Relaxed crystal structures

ZnGaAlTe4 (I-4), relaxed in r2SCAN+rVV10:
{"group": "I-4", "cell": {"a": 5.908, "c": 12.078}, "sites": [["Al", "2a", 0, 0, 0], ["Ga", "2b", 0, 0, 0.5], ["Zn", "2c", 0, 0.5, 0.25], ["Te", "8g", 0.233, 0.2672, 0.6329]]}
